Relaxed structures from a DFT study of interstitial Cu at the threading mixed (a+c) dislocation in GaN (P63mc)

They can include metastable forms and reference structures, such as a clean host or a free molecule. Learned potentials proposed many of the starting structures, and made any amorphous part.

The defect in the dipole's cell (CuGa336N336, charge +1), relaxed in r2SCAN:
673
Lattice="19.2073 -19.3712 2.4399 18.9034 19.3712 -3.2153 0 0 10.3674" pbc="T T T"
N 21.731 9.211 -1.766
N 17.028 11.955 -1.806
N 23.366 11.992 -1.781
N 20.217 11.97 -1.727
N 15.691 14.793 -1.716
N 18.831 14.75 -1.611
N 21.976 14.758 -1.611
Ga 28.045 7.453 -1.524
Ga 13.737 10.068 -1.484
Ga 26.462 10.164 -1.375
N 20.665 17.537 -1.4
N 17.495 17.564 -1.392
Ga 15.318 7.248 -1.35
Ga 26.612 4.731 -1.151
Ga 24.917 7.43 -1.21
Ga 16.937 10.082 -1.229
Ga 23.319 10.157 -1.172
Ga 15.44 12.903 -1.229
Ga 24.962 12.917 -1.176
Ga 18.563 7.332 -1.123
Ga 21.764 7.387 -1.082
Ga 20.145 10.121 -1.124
Ga 18.639 12.884 -1.08
Ga 21.815 12.904 -1.065
Ga 23.492 4.664 -0.955
Ga 20.325 4.61 -0.917
Ga 17.291 15.687 -0.934
Ga 20.435 15.673 -0.9
Ga 28.579 2.116 -0.83
Ga 22.261 1.879 -0.658
Ga 25.398 1.968 -0.733
Ga 19.123 18.455 -0.678
Ga 35.354 0.971 -0.607
Ga 32.208 1.245 -0.613
Ga 19.114 1.823 -0.637
Ga 30.277 -0.474 -0.529
Ga 27.186 -0.658 -0.419
N 32.571 4.774 -0.395
N 7.088 4.652 -0.268
Ga 12.842 0.539 -0.126
Ga 34.169 3.772 -0.121
N 10.36 4.582 -0.094
Ga 9.884 0.845 0.04
N 8.869 7.411 -0.045
Ga 3.585 0.925 0.069
Ga 6.742 0.918 0.053
N 10.538 10.225 0.137
N 29.547 4.81 0.239
Ga 16.764 -3.803 0.301
Ga 5.452 3.703 0.275
Ga 8.659 3.669 0.345
N 12.126 7.32 0.253
N 31.949 -4.664 0.43
N 13.729 4.398 0.426
N 27.981 7.476 0.416
Ga 7.214 6.478 0.465
N 13.763 10.115 0.489
Ga 11.929 3.572 0.574
N 15.345 7.252 0.622
N 26.414 10.187 0.568
N 12.198 -4.775 0.719
Ga 31.182 4.099 0.682
Ga 10.429 6.414 0.664
N 24.892 7.423 0.735
N 16.945 10.097 0.737
N 15.43 12.933 0.743
Ga 15.39 -6.594 0.82
N 26.584 4.701 0.791
N 18.574 7.318 0.838
N 20.134 10.128 0.832
N 23.291 10.168 0.778
N 24.912 12.95 0.772
N 10.648 -7.44 0.876
Ga 31.434 -6.492 0.888
N 17.122 4.492 0.931
Ga 29.607 6.614 0.864
N 21.761 7.376 0.871
Ga 12.09 9.189 0.916
N 18.615 12.908 0.88
N 21.778 12.929 0.888
N 20.349 4.579 1.041
N 23.502 4.635 0.995
Ga 13.679 6.275 1.048
N 17.244 15.722 1.026
N 33.516 -1.696 1.063
N 28.636 2.024 1.12
Ga 28.025 9.278 1.051
N 20.384 15.708 1.054
N 7.565 -7.387 1.235
Ga 13.838 -4.064 1.178
N 25.442 1.912 1.224
Ga 15.32 9.124 1.241
Ga 13.797 11.941 1.193
Ga 12.278 -6.586 1.326
N 9.235 -4.666 1.267
Cu 30.584 -3.919 1.323
N 32.256 1.298 1.327
N 15.991 1.64 1.345
N 19.141 1.78 1.321
N 22.294 1.843 1.297
Ga 26.504 6.543 1.298
Ga 24.892 9.252 1.34
N 19.077 18.494 1.276
Ga 33.382 -3.591 1.381
N 30.277 -0.509 1.387
N 35.377 1.014 1.351
Ga 28.187 3.855 1.376
Ga 16.967 6.378 1.422
Ga 18.542 9.179 1.434
Ga 17 11.945 1.413
Ga 10.699 -9.241 1.489
N 6.187 -4.607 1.506
N 27.247 -0.751 1.525
Ga 23.372 6.488 1.512
Ga 21.737 9.221 1.467
Ga 20.201 11.965 1.502
Ga 23.367 11.99 1.454
Ga 15.64 14.76 1.524
N 11.2 -1.984 1.562
N 21.029 -0.959 1.63
N 24.165 -0.902 1.575
Ga 15.581 3.511 1.581
Ga 20.198 6.444 1.554
Ga 18.797 14.733 1.621
Ga 21.954 14.745 1.623
N 8.069 -1.845 1.691
N 14.745 -1.364 1.694
N 17.868 -1.056 1.705
Ga 18.797 3.648 1.738
Ga 25.114 3.764 1.658
Ga 9.176 -6.504 1.778
Ga 10.836 -3.822 1.848
N 28.967 -3.313 1.78
N 4.919 -1.827 1.777
Ga 35.177 -0.862 1.786
N 12.822 0.573 1.803
Ga 21.98 3.705 1.753
N 34.143 3.846 1.813
Ga 17.478 17.538 1.834
Ga 20.64 17.517 1.829
N 22.947 -3.702 1.896
N 26.078 -3.647 1.893
Ga 32.094 -0.616 1.888
Ga 27.099 1.118 1.947
N 19.825 -3.749 1.991
N 3.611 0.948 2.024
N 6.768 0.947 2.006
N 9.899 0.89 1.991
Ga 23.925 0.972 2.006
Ga 30.378 1.526 2.003
N 23.077 -14.72 2.132
N 24.795 -6.456 2.134
Ga 7.787 -3.704 2.142
Ga 17.644 0.83 2.092
Ga 20.772 0.915 2.054
Ga 33.862 1.992 2.132
N 19.905 -14.725 2.197
N 23.264 -9.228 2.249
N 21.603 -6.492 2.162
N 16.744 -3.885 2.236
Ga 14.642 0.577 2.245
N 5.479 3.728 2.233
N 21.631 -11.983 2.268
N 24.833 -11.961 2.256
N 20.087 -9.255 2.346
N 26.491 -9.187 2.318
N 28.056 -6.37 2.291
Ga 4.671 -3.687 2.273
Ga 22.652 -1.83 2.341
Ga 25.792 -1.754 2.3
Ga 28.908 -1.484 2.265
N 8.691 3.708 2.308
N 16.784 -14.669 2.384
N 18.473 -11.978 2.426
N 18.459 -6.546 2.352
Ga 19.511 -1.884 2.415
Ga 12.871 -1.4 2.403
Ga 9.712 -0.998 2.39
N 7.239 6.5 2.425
Ga 19.628 -18.449 2.548
Ga 16.365 -2.04 2.52
Ga 3.377 -0.917 2.512
Ga 6.539 -0.924 2.464
N 11.963 3.605 2.533
N 31.056 3.736 2.491
N 16.933 -9.266 2.606
Ga 24.558 -4.582 2.614
N 10.466 6.439 2.63
Ga 21.485 -15.681 2.735
N 15.336 -11.946 2.74
Ga 21.43 -4.627 2.657
Ga 27.739 -4.473 2.683
Ga 11.562 1.704 2.723
Ga 8.391 1.825 2.737
Ga 5.226 1.859 2.726
Ga 18.343 -15.68 2.845
Ga 23.216 -7.375 2.819
N 15.333 -6.566 2.758
Ga 18.354 -4.692 2.837
Ga 2.063 1.851 2.751
N 29.547 6.536 2.801
Ga 20.063 -12.923 2.941
Ga 23.226 -12.903 2.856
Ga 21.691 -10.157 2.929
Ga 24.872 -10.118 2.908
Ga 20.071 -7.419 2.931
Ga 26.428 -7.314 2.872
N 31.44 -6.398 2.86
Ga 32.669 4.663 2.852
N 12.122 9.202 2.888
N 13.788 -9.246 2.999
N 13.718 -3.777 2.995
Ga 7.106 4.624 2.954
N 13.735 6.296 3.025
N 27.976 9.242 2.991
Ga 18.547 -10.172 3.108
Ga 28.085 -10.102 3.054
Ga 10.361 4.536 3.118
Ga 16.938 -12.895 3.171
N 12.207 -11.898 3.184
Ga 16.958 -7.45 3.22
Ga 29.686 -7.267 3.201
N 26.45 6.492 3.24
Ga 8.853 7.39 3.171
N 15.332 9.153 3.208
N 13.753 12.042 3.157
N 12.216 -6.528 3.265
Ga 15.302 -4.729 3.316
N 33.325 -3.562 3.333
N 28.091 3.746 3.317
N 24.863 9.233 3.285
Ga 15.411 -10.152 3.435
N 10.642 -9.208 3.43
N 16.987 6.37 3.386
N 18.548 9.184 3.393
N 21.727 9.212 3.418
Ga 10.493 10.203 3.351
N 16.996 11.977 3.378
N 23.36 11.993 3.403
N 15.53 3.52 3.523
Ga 29.693 4.744 3.484
N 20.187 6.423 3.509
N 23.34 6.454 3.461
Ga 12.082 7.293 3.462
N 20.203 11.977 3.458
N 15.549 14.821 3.48
Ga 13.833 -12.807 3.58
N 25.058 3.698 3.603
N 18.784 14.758 3.578
N 21.96 14.76 3.575
Ga 13.837 -7.451 3.66
N 9.114 -6.461 3.721
Ga 31.838 -4.68 3.684
N 35.142 -0.826 3.74
N 18.76 3.619 3.696
N 21.937 3.661 3.706
Ga 13.755 4.41 3.658
Ga 28.045 7.45 3.66
Ga 13.703 10.125 3.696
N 10.738 -3.736 3.783
N 32.09 -0.616 3.823
Ga 15.308 7.267 3.832
Ga 26.462 10.163 3.808
N 20.655 17.537 3.784
N 17.477 17.567 3.791
Ga 12.269 -10.11 3.857
N 27.063 1.011 3.902
N 30.296 1.35 3.937
Ga 12.349 -4.729 3.966
N 17.6 0.789 4.04
N 20.727 0.865 4.007
N 23.878 0.912 3.96
Ga 26.614 4.724 4.034
Ga 24.917 7.427 3.974
Ga 16.924 10.097 3.955
Ga 23.317 10.158 4.012
Ga 15.396 12.925 3.961
Ga 24.96 12.917 4.008
Ga 10.715 -7.418 4.122
N 7.716 -3.653 4.086
N 33.849 2.069 4.081
Ga 17.079 4.545 4.144
Ga 18.559 7.338 4.06
Ga 21.764 7.387 4.101
Ga 20.139 10.125 4.06
Ga 18.62 12.889 4.106
Ga 21.808 12.905 4.12
N 4.612 -3.646 4.223
N 28.936 -1.721 4.207
N 14.605 0.549 4.176
Ga 23.498 4.656 4.229
Ga 17.225 15.696 4.247
N 22.619 -1.885 4.293
N 25.779 -1.825 4.251
Ga 33.509 -1.722 4.287
N 12.816 -1.323 4.337
N 9.652 -0.943 4.349
Ga 20.327 4.61 4.266
Ga 20.411 15.674 4.284
N 19.468 -1.94 4.368
N 6.479 -0.875 4.419
Ga 28.59 2.095 4.36
N 19.651 -18.421 4.503
Ga 7.591 -7.386 4.478
Ga 9.265 -4.691 4.513
N 16.366 -2.119 4.469
N 3.323 -0.875 4.465
Ga 19.118 1.823 4.546
Ga 22.272 1.874 4.525
Ga 25.425 1.937 4.453
Ga 19.112 18.453 4.506
N 21.396 -4.67 4.606
N 24.577 -4.619 4.567
N 27.856 -4.534 4.641
Ga 35.357 0.97 4.578
Ga 32.212 1.235 4.571
Ga 15.971 1.714 4.569
N 21.503 -15.658 4.688
Ga 6.179 -4.621 4.744
Ga 30.302 -0.511 4.654
N 11.499 1.793 4.68
N 2.013 1.891 4.704
N 5.181 1.9 4.68
N 8.352 1.876 4.693
N 18.348 -15.649 4.794
N 23.237 -12.886 4.81
N 23.202 -7.389 4.773
N 26.441 -7.331 4.837
N 18.283 -4.751 4.78
Ga 11.148 -2.073 4.796
Ga 24.164 -0.871 4.808
Ga 27.294 -0.771 4.767
N 32.567 4.77 4.787
N 20.057 -12.906 4.89
N 21.679 -10.154 4.88
N 24.882 -10.114 4.866
N 20.029 -7.439 4.878
Ga 8.039 -1.879 4.919
Ga 14.719 -1.285 4.933
Ga 17.853 -0.995 4.929
Ga 21.015 -0.92 4.858
N 7.089 4.653 4.916
N 28.117 -10.095 5.021
Ga 4.892 -1.849 5.007
N 16.908 -12.875 5.113
N 18.512 -10.172 5.052
Ga 22.95 -3.67 5.126
Ga 26.132 -3.606 5.116
Ga 12.843 0.539 5.058
Ga 34.168 3.772 5.062
N 10.36 4.583 5.09
N 8.87 7.413 5.139
N 16.889 -7.483 5.162
N 29.732 -7.267 5.171
Ga 19.822 -3.711 5.225
Ga 9.885 0.845 5.224
Ga 6.743 0.918 5.237
Ga 18.112 -17.51 5.261
N 15.185 -4.822 5.252
Ga 29.378 -3.49 5.312
Ga 3.586 0.925 5.253
N 10.542 10.232 5.326
Ga 19.958 -14.758 5.432
Ga 23.113 -14.746 5.361
N 15.353 -10.175 5.376
Ga 21.602 -6.464 5.394
Ga 24.778 -6.427 5.361
N 29.548 4.807 5.422
N 12.126 7.323 5.437
N 13.76 -12.864 5.52
Ga 21.66 -11.992 5.501
Ga 24.84 -11.97 5.482
Ga 23.268 -9.215 5.478
Ga 26.47 -9.181 5.54
Ga 28.012 -6.368 5.506
N 31.396 -4.411 5.482
Ga 16.77 -3.802 5.484
Ga 5.453 3.703 5.459
Ga 8.659 3.67 5.529
Ga 16.858 -14.719 5.624
Ga 20.111 -9.245 5.583
N 13.761 -7.489 5.599
Ga 18.48 -6.517 5.593
N 13.729 4.4 5.61
Ga 7.214 6.479 5.648
N 27.981 7.476 5.599
Ga 18.523 -11.995 5.665
N 13.756 10.131 5.663
N 12.205 -10.145 5.796
Ga 16.979 -9.277 5.848
Ga 11.929 3.573 5.757
Ga 10.429 6.415 5.846
N 15.341 7.258 5.803
N 26.414 10.187 5.752
N 12.198 -4.776 5.903
Ga 31.182 4.093 5.872
N 24.892 7.424 5.919
N 16.942 10.104 5.919
N 15.427 12.947 5.929
Ga 15.398 -11.986 5.982
Ga 15.391 -6.594 6.003
Ga 31.306 -6.312 6.044
N 26.584 4.702 5.974
Ga 29.607 6.613 6.047
N 18.573 7.321 6.021
N 20.133 10.13 6.015
N 23.29 10.169 5.961
N 24.912 12.95 5.956
N 10.647 -7.441 6.06
N 17.121 4.494 6.113
N 21.76 7.377 6.054
Ga 12.091 9.192 6.099
N 18.613 12.911 6.064
N 21.777 12.93 6.072
Ga 13.844 -9.277 6.243
N 33.486 -1.676 6.243
N 20.349 4.58 6.224
N 23.503 4.635 6.178
Ga 13.679 6.277 6.231
Ga 28.026 9.277 6.234
N 17.226 15.729 6.2
N 20.378 15.709 6.236
N 28.634 2.028 6.308
Ga 12.275 -11.939 6.428
N 7.563 -7.388 6.419
Ga 13.839 -4.065 6.36
N 25.445 1.909 6.406
Ga 15.317 9.13 6.419
Ga 13.793 11.959 6.352
Ga 12.278 -6.587 6.51
N 9.233 -4.667 6.451
Ga 33.171 -3.555 6.521
N 35.37 1.013 6.536
N 32.248 1.312 6.511
N 15.991 1.64 6.528
N 19.142 1.78 6.503
N 22.296 1.843 6.481
Ga 26.503 6.544 6.481
Ga 24.891 9.252 6.523
N 19.071 18.494 6.459
N 30.27 -0.497 6.574
Ga 28.186 3.857 6.559
Ga 16.966 6.38 6.604
Ga 18.54 9.181 6.617
Ga 21.736 9.222 6.65
Ga 16.998 11.951 6.598
Ga 23.366 11.991 6.638
Ga 10.698 -9.243 6.673
N 6.181 -4.607 6.69
N 11.199 -1.985 6.745
N 27.259 -0.771 6.7
Ga 20.197 6.445 6.737
Ga 23.372 6.488 6.695
Ga 20.199 11.967 6.685
Ga 15.609 14.779 6.686
N 21.031 -0.958 6.813
N 24.171 -0.903 6.76
Ga 15.582 3.511 6.765
Ga 25.115 3.762 6.836
Ga 18.786 14.737 6.799
Ga 21.95 14.746 6.804
N 8.068 -1.846 6.875
N 14.746 -1.364 6.878
N 17.87 -1.055 6.888
Ga 18.797 3.648 6.921
Ga 21.98 3.705 6.935
Ga 9.175 -6.505 6.962
Ga 10.835 -3.823 7.032
N 4.915 -1.828 6.961
Ga 35.157 -0.864 6.973
N 12.822 0.572 6.986
N 34.142 3.851 6.996
Ga 17.469 17.539 7.016
Ga 20.636 17.517 7.011
N 22.956 -3.702 7.077
N 26.1 -3.646 7.062
Ga 32.08 -0.601 7.08
Ga 27.1 1.099 7.109
N 18.061 -17.464 7.214
N 19.829 -3.749 7.174
N 29.216 -3.417 7.183
N 3.609 0.947 7.208
N 6.766 0.946 7.19
N 9.898 0.889 7.175
Ga 20.772 0.915 7.236
Ga 23.926 0.971 7.186
Ga 30.361 1.508 7.182
N 23.078 -14.72 7.316
N 21.606 -6.492 7.346
N 24.8 -6.459 7.32
Ga 7.784 -3.705 7.325
Ga 17.645 0.831 7.274
Ga 33.857 1.998 7.314
N 19.905 -14.725 7.381
N 24.832 -11.962 7.44
N 23.265 -9.228 7.432
N 16.746 -3.884 7.419
Ga 28.915 -1.565 7.379
Ga 14.642 0.577 7.428
N 5.479 3.728 7.416
N 21.631 -11.983 7.451
N 20.087 -9.255 7.529
N 26.489 -9.188 7.503
N 18.46 -6.545 7.536
N 28.057 -6.395 7.473
Ga 4.662 -3.688 7.457
Ga 22.654 -1.831 7.519
Ga 25.798 -1.762 7.474
N 8.691 3.707 7.491
N 16.783 -14.67 7.567
N 18.473 -11.978 7.609
Ga 19.512 -1.884 7.597
Ga 12.871 -1.401 7.586
Ga 9.711 -0.999 7.574
Ga 6.536 -0.925 7.648
N 7.24 6.5 7.609
Ga 19.63 -18.449 7.732
Ga 16.366 -2.04 7.703
Ga 3.372 -0.918 7.696
N 11.963 3.603 7.716
N 31.058 3.751 7.683
N 16.933 -9.266 7.789
Ga 21.435 -4.627 7.837
Ga 24.57 -4.581 7.778
Ga 27.772 -4.477 7.792
N 10.465 6.435 7.813
Ga 21.485 -15.681 7.918
N 15.335 -11.947 7.924
N 15.333 -6.566 7.941
Ga 11.562 1.703 7.906
Ga 2.061 1.85 7.934
Ga 8.39 1.824 7.921
Ga 5.225 1.858 7.909
Ga 18.343 -15.679 8.029
Ga 23.226 -12.903 8.04
Ga 23.219 -7.374 8.002
N 31.422 -6.318 8.032
Ga 18.357 -4.692 8.02
Ga 32.671 4.67 8.037
N 29.547 6.543 7.984
Ga 20.063 -12.922 8.124
Ga 21.691 -10.157 8.112
Ga 24.872 -10.119 8.091
Ga 20.073 -7.418 8.115
Ga 26.433 -7.315 8.061
Ga 7.106 4.623 8.137
N 12.128 9.19 8.073
Ga 28.087 -10.098 8.235
N 13.787 -9.246 8.182
N 13.719 -3.776 8.177
N 13.737 6.289 8.209
N 27.977 9.245 8.174
Ga 18.547 -10.171 8.291
Ga 10.361 4.533 8.302
N 13.842 11.935 8.32
Ga 16.938 -12.895 8.355
N 12.207 -11.899 8.367
Ga 16.958 -7.45 8.404
Ga 29.69 -7.251 8.376
N 12.216 -6.528 8.449
N 26.449 6.498 8.424
Ga 8.853 7.388 8.354
N 15.357 9.118 8.388
Ga 15.303 -4.728 8.499
N 33.258 -3.541 8.483
N 28.091 3.761 8.498
N 24.864 9.235 8.468
Ga 10.495 10.193 8.531
Ga 15.411 -10.153 8.619
N 10.642 -9.208 8.614
N 16.995 6.359 8.569
N 23.34 6.458 8.644
Ga 12.081 7.284 8.646
N 18.558 9.175 8.576
N 15.53 3.517 8.707
Ga 29.695 4.753 8.666
N 20.189 6.421 8.692
Ga 13.832 -12.81 8.763
Ga 13.837 -7.451 8.843
N 25.05 3.715 8.781
Ga 13.753 4.405 8.841
N 9.114 -6.462 8.904
Ga 31.785 -4.642 8.915
N 35.128 -0.828 8.926
N 18.76 3.616 8.879
N 21.934 3.663 8.889
Ga 12.269 -10.111 9.04
N 10.738 -3.737 8.966
N 32.066 -0.611 9.02
Ga 12.35 -4.729 9.149
N 23.865 0.922 9.143
N 27.026 1.068 9.068
N 30.29 1.373 9.123
N 17.597 0.788 9.224
N 20.72 0.865 9.189
Ga 10.715 -7.418 9.305
N 7.716 -3.653 9.27
N 28.807 -1.531 9.327
N 33.847 2.071 9.264
Ga 17.081 4.539 9.329
N 4.61 -3.646 9.406
N 25.739 -1.811 9.437
N 14.603 0.549 9.36
N 22.595 -1.885 9.473
Ga 33.487 -1.723 9.472
N 12.815 -1.323 9.52
N 9.651 -0.944 9.533
N 19.458 -1.941 9.551
N 3.32 -0.876 9.649
N 6.478 -0.876 9.603
N 19.646 -18.423 9.687
Ga 7.591 -7.386 9.661
Ga 9.265 -4.692 9.696
N 24.502 -4.635 9.736
N 16.362 -2.12 9.652
N 21.369 -4.676 9.787
N 27.654 -4.562 9.751
Ga 15.969 1.714 9.753
N 21.502 -15.659 9.872
Ga 6.178 -4.621 9.927
N 11.498 1.792 9.864
N 2.012 1.89 9.887
N 5.18 1.899 9.864
N 8.351 1.876 9.877
N 18.347 -15.65 9.978
N 23.237 -12.887 9.994
N 24.883 -10.115 10.05
N 23.197 -7.396 9.957
N 26.445 -7.331 10.029
N 18.272 -4.753 9.963
Ga 11.147 -2.073 9.98
Ga 21 -0.918 10.042
Ga 24.127 -0.86 9.99
N 20.056 -12.907 10.073
N 21.677 -10.156 10.063
N 20.025 -7.442 10.061
Ga 8.038 -1.879 10.102
Ga 14.716 -1.286 10.117
Ga 17.846 -0.995 10.112
N 18.511 -10.173 10.235
N 28.119 -10.097 10.203
Ga 28.786 -3.172 10.239
Ga 4.89 -1.849 10.19
N 16.909 -12.874 10.296
N 16.887 -7.484 10.346
Ga 22.906 -3.669 10.311
Ga 25.994 -3.609 10.305
Ga 18.107 -17.511 10.444
N 29.758 -7.257 10.358
N 15.181 -4.822 10.435
Ga 19.806 -3.711 10.41
Ga 23.112 -14.747 10.545
Ga 24.769 -6.433 10.544
Ga 19.957 -14.759 10.615
N 15.354 -10.173 10.559
Ga 21.597 -6.467 10.577
N 13.762 -12.858 10.703
Ga 21.659 -11.994 10.685
Ga 24.84 -11.971 10.665
Ga 23.266 -9.219 10.662
Ga 26.471 -9.182 10.723
Ga 28.013 -6.352 10.695
Ga 16.858 -14.718 10.808
Ga 18.524 -11.996 10.849
Ga 20.11 -9.247 10.766
N 13.761 -7.488 10.782
Ga 18.477 -6.518 10.777
N 12.206 -10.142 10.979
Ga 16.979 -9.277 11.031
Ga 15.399 -11.984 11.165
Ga 13.845 -9.276 11.427
Ga 12.276 -11.936 11.611
N 18.059 -17.464 12.397
